Relaxed structures: In0.4375Al0.5Ga0.0625As/Al0.5Ga0.5As on GaAs(001)

Each layer is strained to the substrate's lattice, and an alloy is one quasirandom cell.

A superlattice of the two layers (Al26As48Ga13In9), relaxed in r2SCAN:
96
Lattice="7.9917 0 0 0 7.9917 0 0 0 35.0983" pbc="T T T"
Al 4.014 4.008 0.769
Al 7.971 4.009 0.759
Al 4.018 7.978 0.82
In 7.971 7.979 0.811
As 1.993 4.088 2.141
As 5.995 3.996 2.223
As 2.094 7.905 2.307
As 5.899 0.007 2.388
Al 5.98 2.054 3.736
Al 2.009 5.94 3.727
Al 5.979 5.944 3.724
In 2.011 2.056 3.77
As 7.987 5.903 5.135
As 3.996 5.877 5.152
As 4.117 2.103 5.282
As 7.874 2.091 5.262
Al 4.022 4.031 6.736
Ga 7.95 4.036 6.731
In 4.034 7.948 6.738
In 7.952 7.955 6.747
As 2.002 4.006 8.097
As 5.972 4.115 8.215
As 2.001 0.007 8.318
As 5.99 7.89 8.437
In 5.971 2.067 9.849
In 2.022 2.074 9.854
In 2.021 5.934 9.857
Al 5.976 5.937 9.851
As 7.883 5.862 11.34
As 4.112 5.967 11.432
As 7.991 2.117 11.461
As 4 2.013 11.553
Al 4.029 4.026 12.928
Al 7.954 4.03 12.931
In 7.954 7.949 12.885
Al 4.034 7.953 12.892
As 1.996 4.118 14.288
As 5.99 4 14.417
As 2.096 7.87 14.352
As 5.894 7.989 14.481
In 2.012 2.015 15.823
Al 5.978 2.014 15.87
Al 2.014 5.975 15.865
Al 5.978 5.979 15.877
As 0.004 5.995 17.282
As 3.994 5.974 17.318
As 4.08 2.012 17.391
As 7.905 1.992 17.358
Ga 7.979 4.011 18.745
Al 7.981 7.971 18.745
Ga 4.008 4.011 18.786
Ga 4.009 7.973 18.756
As 1.988 3.995 20.176
As 6.003 4.009 20.204
As 1.994 7.988 20.164
As 6 7.976 20.192
Al 1.997 1.994 21.594
Al 5.996 1.994 21.604
Al 1.996 5.993 21.594
Ga 5.995 5.993 21.63
As 0.003 1.995 23.025
As 3.994 1.994 23.022
As 0.011 5.996 23.037
As 3.986 5.996 23.034
Al 0.003 3.994 24.448
Al 0.002 0.001 24.454
Al 3.996 0.001 24.458
Ga 3.996 3.995 24.455
As 1.996 0.002 25.875
As 5.997 0.001 25.873
As 1.996 3.992 25.876
As 5.998 3.994 25.875
Al 1.995 1.996 27.297
Ga 5.996 1.997 27.305
Ga 1.997 5.993 27.299
Ga 5.996 5.993 27.301
As 0.005 1.997 28.728
As 3.992 1.99 28.712
As 0.002 5.995 28.732
As 3.996 6.001 28.716
Ga 3.996 3.994 30.114
Al 0.004 0.003 30.155
Ga 3.997 0.002 30.15
Ga 0.003 3.995 30.155
As 2 0.003 31.585
As 5.994 0.01 31.572
As 2.023 3.994 31.564
As 5.971 3.984 31.55
Al 2.023 2.007 33.002
Al 5.97 2.005 33.002
Al 2.025 5.986 32.992
Ga 5.973 5.984 32.96
As 7.98 5.91 34.343
As 7.991 2.083 34.371
As 4.014 6.005 34.443
As 3.998 1.985 34.473
